Relaxed point defects in TiZnN2 (P21)

Each is one defect in a periodic cell, named by the atoms that it adds and removes. Nearby atoms may have rearranged, and its site needn't be the most stable one. Unless it was free, the lattice is the bulk crystal's, which may come from another functional.

Ti in place of one N atom (N63Ti33Zn32, charge +3, atomic moments summing to 1.7 μB), loosely relaxed in r2SCAN+rVV10:
128
Lattice="3.5526 0 -11.3477 6.4424 -10.4321 -0.0008 -6.4424 -10.4321 0.0008" pbc="T T T"
N 3.426 -8.459 -10.55
N 3.45 -18.885 -10.472
Zn 0.251 -10.357 -10.462
Ti 3.538 -15.722 -10.365
Zn 0.244 -15.566 -10.405
N 3.456 -13.756 -10.385
N 6.761 -13.512 -10.361
Ti 3.553 -10.452 -10.369
Ti -2.925 -10.436 -10.385
Zn 6.693 -10.333 -10.419
N 6.782 -8.322 -10.38
Ti 3.51 -5.28 -10.378
Zn 0.239 -5.078 -10.363
N 3.42 -3.32 -10.424
N 0.328 -13.547 -10.346
N 0.32 -8.35 -10.307
Ti 1.845 -18.283 -9.477
N 5.035 -16.175 -9.461
Ti 1.848 -13.069 -9.463
N -1.404 -10.957 -9.54
N 5.034 -10.921 -9.463
Ti 1.858 -7.872 -9.456
N 5.015 -5.735 -9.494
Ti 1.838 -2.628 -9.471
N 1.928 -16.319 -9.4
Zn -1.343 -12.967 -9.401
Zn 5.126 -12.938 -9.367
N 1.947 -11.089 -9.431
N 8.375 -11.078 -9.422
Zn -1.34 -7.742 -9.372
Zn 5.133 -7.738 -9.43
N 1.926 -5.914 -9.397
N 1.744 -18.913 -7.609
Ti 1.816 -15.663 -7.558
Zn 5.018 -15.566 -7.563
N 1.734 -13.699 -7.619
Ti 1.818 -10.468 -7.555
Zn -1.389 -10.355 -7.638
Ti 8.241 -10.439 -7.591
Zn 5.021 -10.329 -7.562
N 1.759 -8.514 -7.619
Ti 1.812 -5.245 -7.557
Zn 5.02 -5.137 -7.589
N 1.715 -3.29 -7.631
N -1.384 -13.569 -7.501
N 5.044 -13.567 -7.485
N -1.398 -8.364 -7.472
N 5.045 -8.33 -7.524
N 0.267 -16.296 -6.693
N 0.26 -11.079 -6.665
N 6.713 -11.085 -6.688
N -3.078 -10.996 -6.674
Ti 0.164 -7.827 -6.657
Ti 6.578 -7.8 -6.658
N 0.268 -5.891 -6.682
Zn 3.408 -18.223 -6.587
Ti 0.145 -13.022 -6.642
Zn 3.405 -12.981 -6.595
Ti 6.583 -13.023 -6.642
N 3.346 -10.951 -6.559
Zn 3.417 -7.787 -6.573
N 3.347 -5.75 -6.564
Zn 3.389 -2.609 -6.645
N 3.336 -16.203 -6.544
Zn 0.146 -15.599 -4.789
N 0.201 -13.554 -4.774
Ti -3.108 -10.538 -4.838
Zn 6.546 -10.381 -4.794
N 0.235 -8.368 -4.797
N 6.627 -8.35 -4.794
Zn 0.165 -5.148 -4.795
N 0.182 -3.13 -4.779
Ti 3.392 -15.578 -4.727
N 3.262 -13.649 -4.672
Zn 0.096 -10.403 -4.744
Ti 3.388 -10.418 -4.7
Ti 3.396 -5.192 -4.724
N 3.255 -3.233 -4.689
N 3.289 -8.473 -4.634
N -3.129 -8.573 -4.48
Zn -1.324 -7.591 -3.867
N -1.493 -5.671 -3.871
Ti 1.678 -18.213 -3.816
N -1.5 -16.114 -3.846
Zn -1.482 -13.101 -3.836
Ti 1.728 -13.032 -3.78
Zn 4.957 -12.94 -3.762
N 4.931 -10.94 -3.838
Ti 1.741 -7.833 -3.784
Zn 4.966 -7.696 -3.763
Ti 1.696 -2.649 -3.788
N 1.818 -16.281 -3.741
N -4.652 -11.118 -3.731
N 1.779 -11.074 -3.705
N -1.602 -10.854 -3.746
N 1.815 -5.874 -3.727
Ti -2.726 -9.326 -2.552
N 1.759 -18.98 -1.986
Zn 4.849 -10.307 -1.95
Zn -1.583 -5.129 -1.961
Ti 1.736 -15.66 -1.882
Zn -1.549 -15.564 -1.933
N 1.657 -13.712 -1.936
N 4.953 -13.57 -1.871
Ti -4.906 -10.549 -1.877
Ti 1.715 -10.444 -1.855
N 1.527 -8.449 -1.909
N 5.015 -8.294 -1.852
Ti 1.703 -5.254 -1.877
N 1.587 -3.265 -1.923
N -1.435 -13.451 -1.822
Zn -1.415 -11.36 -1.847
N -3.204 -10.853 -1.118
Ti 0.088 -18.27 -0.973
N 3.226 -10.908 -0.985
Ti -0.053 -7.827 -1.009
N 3.227 -5.689 -0.992
N 0.14 -16.28 -0.918
N 3.234 -16.092 -0.934
Ti 0.145 -13.175 -0.858
Zn -3.222 -13.068 -0.887
Zn 3.333 -12.924 -0.915
Zn 3.326 -7.707 -0.916
N 0.094 -5.934 -0.919
Ti -0.023 -2.676 -0.926
N 0.011 -0.715 -0.865
N 0.229 -11.205 -0.817
Zn -3.061 -7.568 -0.729

Ti in place of one N atom (N63Ti33Zn32, charge +5), loosely relaxed in r2SCAN+rVV10:
128
Lattice="3.5526 0 -11.3477 6.4424 -10.4321 -0.0008 -6.4424 -10.4321 0.0008" pbc="T T T"
N 3.42 -8.473 -10.55
N 3.441 -18.887 -10.467
Ti 3.545 -15.722 -10.355
N 3.466 -13.76 -10.379
N 6.762 -13.492 -10.369
Ti 3.537 -10.468 -10.386
Ti -2.916 -10.438 -10.382
Zn 0.259 -10.373 -10.439
Zn 6.685 -10.331 -10.422
N 6.755 -8.315 -10.384
Ti 3.501 -5.256 -10.389
Zn 0.252 -5.043 -10.361
N 3.423 -3.288 -10.438
Zn 0.229 -15.617 -10.348
N 0.319 -13.572 -10.312
N 0.318 -8.368 -10.291
Ti 1.821 -18.291 -9.489
N 5.05 -16.176 -9.466
Ti 1.851 -13.071 -9.46
N -1.405 -10.953 -9.529
N 5.023 -10.914 -9.477
Ti 1.872 -7.853 -9.467
N 4.983 -5.741 -9.483
Ti 1.839 -2.614 -9.474
N 1.936 -16.325 -9.394
Zn -1.349 -12.967 -9.393
Zn 5.132 -12.922 -9.368
N 1.937 -11.098 -9.434
N 8.382 -11.066 -9.417
Zn -1.344 -7.743 -9.371
Zn 5.111 -7.743 -9.415
N 1.92 -5.897 -9.41
N 1.746 -18.92 -7.619
Ti 1.803 -15.642 -7.565
Zn 5.039 -15.533 -7.575
N 1.732 -13.683 -7.615
Ti 1.823 -10.471 -7.558
Zn -1.383 -10.366 -7.619
Ti 8.26 -10.442 -7.579
Zn 5.021 -10.33 -7.575
N 1.779 -8.513 -7.644
Ti 1.809 -5.23 -7.568
Zn 5.014 -5.124 -7.587
N 1.723 -3.272 -7.631
N -1.387 -13.556 -7.488
N 5.051 -13.547 -7.486
N -1.378 -8.374 -7.478
N 5.058 -8.334 -7.512
Zn 3.407 -18.122 -6.823
N 0.264 -16.302 -6.711
N 6.726 -11.063 -6.692
Ti 0.196 -7.825 -6.686
Ti 6.586 -7.805 -6.653
N 0.27 -5.891 -6.69
N 3.339 -16.173 -6.553
Ti 0.143 -13.009 -6.635
Zn 3.409 -12.969 -6.6
Ti 6.589 -13.004 -6.645
N 0.265 -11.065 -6.646
N -3.061 -10.967 -6.601
N 3.349 -10.943 -6.562
Zn 3.423 -7.785 -6.589
N 3.339 -5.749 -6.578
Zn 3.39 -2.601 -6.626
N 0.214 -18.775 -4.772
Zn 0.188 -15.647 -4.813
N 0.234 -13.577 -4.779
Ti -3.102 -10.538 -4.783
Zn 6.546 -10.375 -4.798
N 0.23 -8.366 -4.823
Zn 0.166 -5.124 -4.81
N 0.187 -3.115 -4.782
Ti 3.384 -15.539 -4.737
N 3.271 -13.622 -4.667
Zn 0.111 -10.407 -4.734
Ti 3.39 -10.406 -4.705
Ti 3.366 -5.218 -4.744
N 3.254 -3.245 -4.682
N 3.282 -8.457 -4.65
N -3.083 -8.605 -4.293
Zn -1.379 -7.502 -4.188
N -1.497 -16.086 -3.87
N -1.5 -5.632 -3.881
Ti 1.692 -18.226 -3.77
Zn -1.439 -13.506 -3.799
Ti 1.737 -13.01 -3.778
Zn 4.968 -12.917 -3.76
N 4.934 -10.919 -3.842
Ti 1.73 -7.844 -3.791
Zn 4.961 -7.702 -3.787
Ti 1.696 -2.654 -3.785
N 1.836 -16.301 -3.738
N -4.648 -11.119 -3.718
N 1.777 -11.055 -3.702
N 1.794 -5.892 -3.739
N -1.575 -10.659 -3.611
Ti -2.43 -9.305 -2.482
Zn 4.842 -10.296 -1.957
Zn -1.567 -5.126 -1.963
N 1.714 -18.929 -1.937
Zn -1.54 -15.71 -1.918
Ti 1.735 -15.652 -1.894
N 1.67 -13.712 -1.938
N 4.969 -13.559 -1.872
Ti -4.866 -10.494 -1.886
N 1.505 -8.447 -1.909
N 4.966 -8.268 -1.861
Ti 1.662 -5.282 -1.892
N 1.576 -3.294 -1.932
N -1.429 -13.536 -1.808
Zn -1.538 -11.56 -1.844
Ti 1.691 -10.45 -1.848
N -3.136 -10.619 -1.148
Ti 0.031 -18.268 -0.962
N 3.246 -16.078 -0.951
N 3.217 -10.895 -0.992
Ti -0.063 -7.838 -0.996
N 3.195 -5.665 -0.977
N 0.153 -16.291 -0.912
Zn -3.193 -13.492 -0.877
Zn 3.349 -12.907 -0.92
Zn 3.269 -7.716 -0.919
N 0.07 -5.939 -0.92
Ti -0.01 -2.648 -0.935
N 0.066 -0.662 -0.896
Ti 0.17 -13.18 -0.843
N 0.178 -11.231 -0.844
Zn -3.346 -7.502 -0.616

Ti in place of one N atom (N63Ti33Zn32, charge +7), loosely relaxed in r2SCAN+rVV10:
128
Lattice="3.5526 0 -11.3477 6.4424 -10.4321 -0.0008 -6.4424 -10.4321 0.0008" pbc="T T T"
Zn 6.632 -10.33 -10.458
N 6.473 -8.2 -10.513
Zn 0.219 -5.169 -10.458
N 3.413 -3.193 -10.46
N 3.328 -18.865 -10.429
Ti 3.509 -15.735 -10.361
N 3.44 -13.771 -10.391
N 6.742 -13.588 -10.402
Ti 3.555 -10.491 -10.368
Ti -2.933 -10.413 -10.417
N 3.473 -8.515 -10.397
Ti 3.425 -5.151 -10.398
Zn 0.181 -15.618 -10.32
N 0.288 -13.586 -10.292
N 0.303 -8.358 -10.262
Zn 0.262 -10.291 -10.071
Ti 1.665 -18.281 -9.57
N 4.906 -5.851 -9.566
N 5.01 -16.19 -9.467
Ti 1.841 -13.103 -9.453
N 8.325 -11.054 -9.48
N -1.455 -10.928 -9.488
Ti 1.861 -7.828 -9.461
Ti 1.779 -2.616 -9.5
N 1.878 -16.362 -9.401
Zn 5.134 -12.978 -9.379
Zn -1.375 -12.942 -9.391
N 1.947 -11.134 -9.417
N 5.029 -10.944 -9.441
Zn -1.355 -7.735 -9.369
N 1.894 -5.874 -9.407
Zn 5.054 -7.779 -9.032
N 1.654 -18.911 -7.717
Ti 1.776 -15.671 -7.557
Zn 5.036 -15.56 -7.576
N 1.726 -13.728 -7.611
Ti 1.858 -10.479 -7.55
Ti 8.201 -10.452 -7.633
Zn -1.436 -10.368 -7.569
N 1.772 -8.514 -7.628
Ti 1.75 -5.247 -7.556
Zn 4.962 -5.136 -7.613
N 1.68 -3.292 -7.65
N -1.408 -13.577 -7.506
N 5.035 -13.578 -7.485
Zn 4.994 -10.403 -7.525
N -1.365 -8.365 -7.413
N 5.006 -8.413 -7.263
Zn 3.332 -18.131 -7.04
N 0.218 -16.291 -6.711
N 0.265 -11.085 -6.711
N 6.72 -11.082 -6.684
Zn 3.349 -2.636 -6.668
Ti 0.13 -13.042 -6.647
Zn 3.397 -12.996 -6.596
Ti 6.567 -13.023 -6.637
N -3.131 -10.978 -6.648
Ti 0.223 -7.899 -6.599
Ti 6.594 -7.79 -6.59
N 0.233 -5.974 -6.642
N 3.299 -5.724 -6.571
N 3.317 -16.226 -6.538
N 3.332 -10.978 -6.523
Zn 3.336 -7.755 -6.483
N 0.27 -18.778 -4.753
Zn 0.119 -15.606 -4.789
N 0.197 -13.562 -4.777
Ti -3.156 -10.687 -4.813
Zn 0.252 -10.486 -4.838
Zn 6.535 -10.378 -4.786
Zn -1.662 -7.317 -4.788
Zn 0.132 -5.127 -4.773
N 0.162 -3.129 -4.774
Ti 3.331 -15.494 -4.733
N 3.245 -13.59 -4.655
Ti 3.378 -10.423 -4.668
Ti 3.34 -5.152 -4.734
N 3.221 -3.156 -4.676
N 3.165 -8.469 -4.586
N 0.018 -8.413 -4.611
N -2.976 -8.767 -4.306
N -1.554 -16.118 -3.888
Zn 4.942 -7.711 -3.859
N -1.569 -5.639 -3.879
Ti 1.774 -18.241 -3.807
N 1.805 -16.309 -3.763
Zn -1.472 -13.137 -3.817
N -1.481 -10.944 -3.843
N 4.935 -10.936 -3.844
Ti 1.647 -2.623 -3.764
Ti 1.707 -13.041 -3.746
Zn 4.95 -12.94 -3.734
N -4.683 -11.094 -3.669
N 1.783 -11.084 -3.659
Ti 1.642 -7.826 -3.692
N 1.762 -5.88 -3.74
Ti -1.569 -9.274 -3.061
N 1.482 -18.819 -2.007
Zn -1.564 -15.649 -1.977
Zn 4.934 -10.338 -1.964
N 5.012 -8.317 -1.966
Ti 1.754 -15.762 -1.877
N 1.682 -13.803 -1.926
Ti -4.615 -10.264 -1.93
Zn -1.552 -5.212 -1.914
Ti 1.597 -5.218 -1.916
N 1.582 -3.267 -1.916
N 5.015 -13.597 -1.848
N -1.481 -13.418 -1.819
Ti 1.739 -10.459 -1.812
N 1.565 -8.463 -1.83
Zn -1.655 -11.438 -1.547
N -2.684 -9.81 -1.545
Zn 3.482 -7.675 -1.079
N 3.287 -10.927 -0.995
N -3.176 -5.929 -1.004
N 3.131 -5.662 -0.984
Ti 0.024 -2.546 -0.955
Ti -0.027 -18.241 -0.95
N 0.087 -16.259 -0.919
Zn -3.186 -13.613 -0.857
Ti 0.165 -13.208 -0.869
Zn 3.356 -12.956 -0.934
N 0.284 -0.536 -0.937
N 0.222 -11.264 -0.828
Zn -3.221 -7.885 -0.8
N 0.141 -5.945 -0.827
Ti 1.093 -7.557 -0.172

Ti in place of one N atom (N63Ti33Zn32, charge -1), loosely relaxed in r2SCAN+rVV10:
128
Lattice="3.5526 0 -11.3477 6.4424 -10.4321 -0.0008 -6.4424 -10.4321 0.0008" pbc="T T T"
Ti 3.559 -0.836 -10.553
Zn 0.216 -15.532 -10.467
N 3.451 -13.698 -10.461
N 3.454 -2.941 -10.47
Ti 3.528 -15.704 -10.428
N 0.354 -13.524 -10.388
N 6.757 -13.505 -10.363
Ti 3.523 -10.458 -10.398
Zn 0.202 -10.317 -10.423
Zn 6.725 -10.285 -10.394
N 3.425 -8.487 -10.432
N 0.304 -8.305 -10.358
N 6.737 -8.289 -10.381
Zn 0.267 -5.073 -10.448
Ti 3.492 -5.049 -10.414
Ti 1.841 -18.13 -9.574
Zn -1.417 -7.603 -9.609
N 5.059 -16.077 -9.499
Ti 1.874 -13.083 -9.484
N 5.031 -10.924 -9.493
Ti 1.836 -7.817 -9.489
N 4.964 -5.618 -9.514
N 1.89 -16.182 -9.403
Zn 5.107 -12.946 -9.398
N 1.931 -11.094 -9.402
N -1.458 -10.895 -9.41
Zn 5.101 -7.665 -9.435
N 1.949 -5.844 -9.43
Ti 1.78 -2.613 -9.373
Zn -1.216 -13.019 -9.333
N 8.455 -10.999 -9.32
Ti -2.926 -9.485 -8.607
N 1.849 -18.979 -7.695
Ti 1.822 -15.639 -7.564
Zn 5.003 -15.577 -7.593
N 1.755 -13.691 -7.606
Ti 1.863 -10.448 -7.567
Zn 4.993 -10.314 -7.598
N -1.491 -8.47 -7.622
N 1.718 -8.478 -7.623
Ti 1.8 -5.269 -7.57
Zn 5.017 -5.118 -7.576
N 1.712 -3.33 -7.557
N 5.009 -13.599 -7.508
Ti 8.029 -10.538 -7.47
N 5.085 -8.313 -7.528
N -1.371 -13.511 -7.434
Zn -1.191 -10.691 -7.403
N 0.268 -16.275 -6.689
N -3.122 -10.897 -6.674
Ti 0.099 -7.854 -6.694
Ti 6.658 -7.799 -6.71
N 0.232 -5.947 -6.701
N 3.357 -16.189 -6.565
Ti 0.216 -13.085 -6.568
Ti 6.527 -13.098 -6.599
Zn 3.416 -12.983 -6.571
N 6.509 -11.196 -6.573
N 3.365 -10.948 -6.573
Zn 3.437 -7.787 -6.587
N 3.35 -5.759 -6.589
Zn 3.366 -2.564 -6.599
Zn 3.402 -18.161 -6.507
N 0.425 -11.147 -6.543
N 0.218 -18.768 -4.819
Zn 0.142 -15.64 -4.757
Ti -3.05 -10.407 -4.751
N 0.188 -8.365 -4.842
Zn 0.136 -5.219 -4.77
Ti 3.397 -15.627 -4.713
N 3.279 -13.686 -4.668
N 0.219 -13.598 -4.725
Zn 0.16 -10.389 -4.67
Ti 3.396 -10.414 -4.702
Zn 6.553 -10.365 -4.732
N 3.298 -8.478 -4.666
Ti 3.401 -5.209 -4.732
N 3.299 -3.265 -4.702
N 0.2 -3.195 -4.738
N -3.155 -8.486 -4.648
N -1.514 -16.178 -3.861
N -1.526 -10.955 -3.863
N -1.513 -5.767 -3.869
Ti 1.719 -18.273 -3.772
Zn -1.475 -12.964 -3.762
Ti 1.752 -13.049 -3.754
Zn 4.97 -12.953 -3.769
N -4.615 -11.088 -3.786
N 4.914 -10.949 -3.839
Ti 1.727 -7.861 -3.816
Zn -1.465 -7.755 -3.757
Zn 4.994 -7.743 -3.751
N 1.817 -5.926 -3.777
Ti 1.753 -2.627 -3.818
N 1.818 -16.323 -3.748
N 1.822 -11.081 -3.689
Zn -1.537 -15.564 -1.954
Zn -1.59 -5.171 -1.964
N 1.711 -3.352 -2.02
N 1.595 -18.906 -1.925
Ti 1.708 -15.674 -1.886
N 1.621 -13.694 -1.933
N -1.455 -13.552 -1.866
N 4.901 -13.612 -1.907
Ti -4.737 -10.448 -1.914
Zn -1.581 -10.35 -1.936
Zn 4.9 -10.343 -1.931
N 1.609 -8.436 -1.947
N -1.453 -8.332 -1.851
Ti 1.733 -5.296 -1.905
Ti 1.731 -10.422 -1.841
N 5.019 -8.332 -1.829
N 0.131 -0.817 -1.18
Ti 0.055 -2.778 -1.128
N 0.142 -16.328 -0.96
Ti 0.037 -13.053 -0.952
N -3.239 -10.941 -0.971
N 3.243 -10.913 -0.951
N -3.229 -5.739 -0.978
N 3.248 -5.729 -1.002
Zn -3.117 -12.945 -0.949
Zn 3.323 -12.93 -0.917
N 0.127 -11.075 -0.918
Ti 0.03 -7.81 -0.929
Zn -3.133 -7.74 -0.932
Zn 3.338 -7.733 -0.93
N 0.11 -5.824 -0.897
Ti 0.04 -18.306 -0.85

Ti in place of one N atom (N63Ti33Zn32, charge +2, atomic moments summing to 0.9 μB), loosely relaxed in r2SCAN+rVV10:
128
Lattice="3.5526 0 -11.3477 6.4424 -10.4321 -0.0008 -6.4424 -10.4321 0.0008" pbc="T T T"
N 3.419 -8.468 -10.553
N 3.446 -18.883 -10.47
Zn 0.247 -10.348 -10.463
Ti 3.533 -15.716 -10.367
Zn 0.239 -15.57 -10.409
N 3.451 -13.748 -10.386
N 6.76 -13.511 -10.36
Ti -2.926 -10.433 -10.394
Ti 3.545 -10.447 -10.373
Zn 6.69 -10.334 -10.422
N 6.78 -8.322 -10.38
Ti 3.504 -5.287 -10.386
Zn 0.231 -5.08 -10.365
N 3.42 -3.327 -10.424
N 0.327 -13.553 -10.349
N 0.309 -8.343 -10.276
Ti 1.846 -18.283 -9.479
N 5.028 -16.171 -9.46
Ti 1.845 -13.069 -9.462
N -1.408 -10.959 -9.54
N 5.03 -10.919 -9.466
Ti 1.856 -7.871 -9.456
N 5.01 -5.74 -9.498
Ti 1.841 -2.626 -9.474
N 1.924 -16.318 -9.401
Zn -1.344 -12.966 -9.405
Zn 5.124 -12.934 -9.369
N 1.944 -11.093 -9.427
N 8.373 -11.078 -9.425
Zn -1.351 -7.74 -9.363
Zn 5.122 -7.745 -9.44
N 1.923 -5.905 -9.393
N 1.745 -18.913 -7.607
Ti 1.816 -15.666 -7.559
Zn 5.018 -15.565 -7.563
N 1.735 -13.702 -7.618
Ti 1.817 -10.463 -7.555
Zn -1.392 -10.352 -7.641
Ti 8.242 -10.437 -7.593
Zn 5.02 -10.329 -7.564
N 1.764 -8.513 -7.614
Ti 1.814 -5.24 -7.558
Zn 5.018 -5.141 -7.595
N 1.717 -3.283 -7.631
N -1.384 -13.572 -7.505
N 5.047 -13.565 -7.485
N -1.405 -8.364 -7.464
N 5.044 -8.33 -7.528
N 0.265 -16.295 -6.693
N 0.259 -11.084 -6.67
N 6.712 -11.083 -6.687
N -3.081 -10.996 -6.677
Ti 0.165 -7.82 -6.661
Ti 6.578 -7.8 -6.66
N 0.271 -5.881 -6.684
Zn 3.409 -18.226 -6.554
Ti 0.145 -13.024 -6.644
Zn 3.406 -12.983 -6.593
Ti 6.586 -13.02 -6.641
N 3.346 -10.953 -6.559
Zn 3.417 -7.792 -6.568
N 3.349 -5.752 -6.564
Zn 3.392 -2.605 -6.643
N 3.336 -16.201 -6.549
Zn 0.144 -15.597 -4.788
N 0.198 -13.552 -4.776
Ti -3.106 -10.519 -4.84
Zn 6.55 -10.377 -4.788
N 0.26 -8.376 -4.82
N 6.623 -8.349 -4.799
Zn 0.168 -5.153 -4.791
N 0.19 -3.128 -4.778
Ti 3.403 -15.59 -4.725
N 3.271 -13.655 -4.673
Zn 0.099 -10.403 -4.747
Ti 3.39 -10.42 -4.699
Ti 3.396 -5.191 -4.723
N 3.256 -3.234 -4.69
N 3.301 -8.477 -4.632
N -3.127 -8.552 -4.485
N -1.484 -5.692 -3.875
Ti 1.674 -18.202 -3.812
N -1.5 -16.114 -3.842
Zn -1.485 -13.078 -3.838
Ti 1.733 -13.043 -3.782
Zn 4.961 -12.944 -3.76
N -1.601 -10.857 -3.76
N 4.934 -10.945 -3.837
Ti 1.743 -7.84 -3.783
Zn 4.972 -7.699 -3.759
Zn -1.273 -7.626 -3.778
Ti 1.702 -2.642 -3.783
N 1.819 -16.265 -3.749
N -4.641 -11.108 -3.728
N 1.783 -11.085 -3.71
N 1.82 -5.875 -3.731
Ti -2.746 -9.296 -2.555
N 1.781 -18.968 -1.991
Zn -1.595 -5.14 -1.965
Ti 1.73 -15.667 -1.88
Zn -1.551 -15.56 -1.929
N 1.654 -13.712 -1.937
N 4.952 -13.578 -1.871
Zn -1.416 -11.333 -1.852
Ti -4.902 -10.533 -1.871
Ti 1.715 -10.44 -1.86
Zn 4.855 -10.309 -1.946
N 1.525 -8.458 -1.916
N 5.018 -8.298 -1.852
Ti 1.698 -5.264 -1.879
N 1.591 -3.274 -1.926
N -1.438 -13.445 -1.826
N -3.202 -10.863 -1.102
Ti 0.1 -18.271 -0.979
N 3.225 -10.911 -0.986
Ti -0.102 -7.838 -1.037
N 3.223 -5.696 -0.994
N 0.13 -16.275 -0.912
N 3.222 -16.099 -0.928
Ti 0.141 -13.171 -0.864
Zn -3.225 -13.041 -0.886
Zn 3.331 -12.927 -0.917
Zn 3.32 -7.717 -0.922
N 0.086 -5.941 -0.925
Ti -0.019 -2.681 -0.928
N 0.008 -0.73 -0.862
N 0.227 -11.2 -0.821
Zn -2.996 -7.586 -0.726

Ti in place of one N atom (N63Ti33Zn32, charge +4, atomic moments summing to 0.8 μB), loosely relaxed in r2SCAN+rVV10:
128
Lattice="3.5526 0 -11.3477 6.4424 -10.4321 -0.0008 -6.4424 -10.4321 0.0008" pbc="T T T"
N 3.453 -18.89 -10.464
Zn 0.266 -10.345 -10.461
N 3.418 -8.464 -10.547
Ti 3.543 -15.717 -10.352
Zn 0.235 -15.613 -10.351
N 3.461 -13.75 -10.382
N 6.759 -13.494 -10.364
Ti 3.535 -10.459 -10.387
Ti -2.911 -10.437 -10.387
Zn 6.685 -10.326 -10.423
N 6.771 -8.311 -10.378
Ti 3.5 -5.257 -10.381
Zn 0.235 -5.058 -10.358
N 3.426 -3.291 -10.436
N 0.327 -13.572 -10.315
N 0.315 -8.331 -10.295
Ti 1.84 -18.288 -9.481
Ti 1.852 -13.065 -9.457
N -1.391 -10.95 -9.542
N 5.022 -10.913 -9.48
Ti 1.856 -7.855 -9.457
N 4.989 -5.741 -9.485
Ti 1.837 -2.617 -9.475
N 1.937 -16.322 -9.389
N 5.037 -16.165 -9.449
Zn -1.34 -12.96 -9.397
Zn 5.128 -12.925 -9.365
N 1.941 -11.09 -9.43
N 8.381 -11.068 -9.428
Zn -1.339 -7.733 -9.37
Zn 5.115 -7.743 -9.426
N 1.919 -5.892 -9.4
N 1.748 -18.921 -7.613
Ti 1.814 -15.653 -7.553
Zn 5.026 -15.547 -7.556
N 1.737 -13.691 -7.614
Ti 1.819 -10.466 -7.555
Zn -1.381 -10.357 -7.638
Ti 8.25 -10.444 -7.593
Zn 5.018 -10.332 -7.574
N 1.766 -8.513 -7.626
Ti 1.805 -5.234 -7.561
Zn 5.017 -5.132 -7.586
N 1.717 -3.276 -7.632
N -1.382 -13.565 -7.497
N 5.046 -13.552 -7.482
N -1.395 -8.367 -7.471
N 5.05 -8.335 -7.521
Zn 3.401 -18.176 -6.683
N 0.267 -16.303 -6.706
N 0.261 -11.073 -6.657
N 6.721 -11.07 -6.693
N -3.064 -10.987 -6.65
Ti 0.177 -7.827 -6.673
Ti 6.58 -7.807 -6.659
N 0.267 -5.889 -6.68
Ti 0.145 -13.015 -6.64
Zn 3.405 -12.97 -6.592
Ti 6.585 -13.01 -6.643
N 3.348 -10.944 -6.558
Zn 3.418 -7.791 -6.583
N 3.342 -5.753 -6.575
Zn 3.392 -2.609 -6.642
N 3.338 -16.188 -6.534
Zn 0.182 -15.637 -4.806
N 0.228 -13.572 -4.78
Ti -3.107 -10.545 -4.83
Zn 6.547 -10.376 -4.797
N 0.229 -8.374 -4.814
N 6.633 -8.344 -4.786
Zn 0.16 -5.132 -4.801
N 0.185 -3.117 -4.778
Ti 3.388 -15.55 -4.72
N 3.271 -13.627 -4.661
Zn 0.083 -10.416 -4.735
Ti 3.388 -10.407 -4.701
Ti 3.368 -5.221 -4.739
N 3.244 -3.253 -4.697
N 3.285 -8.459 -4.639
N -3.113 -8.582 -4.393
Zn -1.362 -7.542 -4.072
N -1.498 -16.089 -3.863
N -1.496 -5.649 -3.862
Ti 1.679 -18.218 -3.798
Zn -1.456 -13.444 -3.815
Ti 1.735 -13.014 -3.774
Zn 4.967 -12.915 -3.756
N 4.934 -10.918 -3.838
Ti 1.726 -7.845 -3.786
Zn 4.962 -7.703 -3.771
Ti 1.698 -2.653 -3.786
N 1.831 -16.288 -3.734
N -4.642 -11.12 -3.732
N 1.773 -11.056 -3.705
N -1.614 -10.726 -3.688
N 1.795 -5.889 -3.732
Ti -2.569 -9.308 -2.501
N 1.742 -18.925 -1.975
Zn -1.588 -5.111 -1.953
Zn -1.535 -15.697 -1.915
Ti 1.737 -15.655 -1.877
N 1.662 -13.704 -1.933
N 4.969 -13.547 -1.865
Zn -1.512 -11.517 -1.884
Ti -4.86 -10.499 -1.897
Ti 1.69 -10.439 -1.851
Zn 4.851 -10.291 -1.95
N 1.497 -8.442 -1.91
Ti 1.664 -5.284 -1.883
N 1.582 -3.295 -1.931
N -1.428 -13.518 -1.82
N 4.998 -8.265 -1.847
N -3.147 -10.689 -1.135
Ti 0.078 -18.267 -0.957
N 3.217 -10.889 -0.993
Ti -0.096 -7.834 -0.997
N 3.2 -5.667 -0.977
N 0.148 -16.29 -0.904
N 3.23 -16.063 -0.928
Zn -3.185 -13.436 -0.881
Zn 3.342 -12.905 -0.915
Zn 3.29 -7.717 -0.917
N 0.067 -5.939 -0.911
Ti -0.003 -2.644 -0.933
N 0.062 -0.666 -0.89
Ti 0.16 -13.168 -0.849
N 0.178 -11.214 -0.848
Zn -3.06 -7.538 -0.714
